Relaxed structures: Si0.375Ge0.625/Si0.90625Ge0.09375 on Si(001)

Each layer is strained to the substrate's lattice, and an alloy is one quasirandom cell.

A superlattice of the two layers (Ge31Si65), relaxed in r2SCAN:
96
Lattice="7.682 0 0 0 7.682 0 0 0 33.36" pbc="T T T"
Si 3.867 0 0.683
Si 3.847 3.843 0.656
Si 7.679 3.852 0.667
Si 7.658 7.674 0.694
Si 5.759 0.017 2.073
Ge 5.759 3.824 2.069
Ge 1.926 3.876 2.06
Ge 1.925 7.649 2.077
Ge 1.919 1.929 3.489
Si 5.763 1.898 3.462
Si 1.946 5.754 3.515
Ge 5.737 5.787 3.499
Ge 3.876 1.923 4.895
Ge 7.647 1.923 4.906
Ge 0.026 5.758 4.917
Si 3.818 5.758 4.908
Ge 3.866 3.863 6.344
Ge 3.835 7.66 6.323
Ge 0.007 0.005 6.364
Ge 7.656 3.837 6.385
Ge 1.935 0.029 7.813
Ge 1.933 3.813 7.813
Si 5.748 3.848 7.787
Ge 5.749 7.675 7.786
Si 1.95 1.918 9.243
Ge 5.73 1.948 9.211
Ge 5.733 5.734 9.218
Ge 1.947 5.766 9.249
Ge 0.021 1.921 10.642
Si 3.82 1.921 10.641
Si 3.853 5.761 10.663
Ge 7.668 5.762 10.667
Si 3.866 0.005 12.01
Si 0.004 3.84 12.048
Si 3.837 3.837 11.999
Si 7.655 0.003 12.06
Si 5.748 0.026 13.419
Ge 5.749 3.811 13.418
Ge 1.933 3.872 13.43
Ge 1.932 7.651 13.419
Ge 1.925 1.917 14.848
Si 5.753 1.895 14.823
Ge 5.729 5.786 14.833
Si 1.95 5.765 14.866
Ge 3.874 1.915 16.271
Ge 7.645 1.915 16.26
Ge 0.017 5.765 16.256
Si 3.824 5.765 16.264
Si 3.848 3.866 17.646
Si 7.673 3.841 17.662
Si 3.845 7.655 17.652
Si 7.676 7.679 17.668
Si 1.923 0.001 19.004
Si 1.923 3.838 19.003
Si 5.757 3.852 19.021
Si 5.757 7.669 19.023
Si 1.927 1.916 20.367
Si 5.754 1.92 20.372
Si 1.919 5.764 20.359
Si 5.762 5.76 20.396
Si 0.003 1.916 21.722
Si 3.837 1.916 21.741
Si 0.014 5.764 21.735
Si 3.827 5.764 21.736
Si 0.006 0.003 23.097
Si 0.03 3.836 23.076
Si 3.811 3.843 23.087
Si 3.835 7.678 23.108
Ge 5.766 3.861 24.45
Si 1.916 0.005 24.474
Si 1.916 3.835 24.473
Si 5.766 7.662 24.453
Si 1.92 1.92 25.847
Si 1.897 5.762 25.823
Si 5.787 5.785 25.845
Ge 5.762 1.895 25.871
Si 0.032 1.918 27.24
Si 3.81 1.918 27.242
Si 0.007 5.765 27.217
Ge 3.837 5.765 27.219
Si 3.831 0.021 28.614
Si 0.008 3.845 28.587
Si 3.835 3.821 28.611
Si 0.012 7.679 28.59
Si 5.768 0.009 29.947
Si 5.768 3.834 29.949
Si 1.916 3.844 29.97
Si 1.916 7.68 29.969
Si 1.913 1.917 31.326
Si 5.771 1.92 31.321
Si 1.921 5.766 31.332
Si 5.763 5.764 31.296
Si 0.001 1.917 32.696
Si 3.842 1.916 32.675
Si 3.856 5.768 32.674
Si 7.669 5.768 32.674
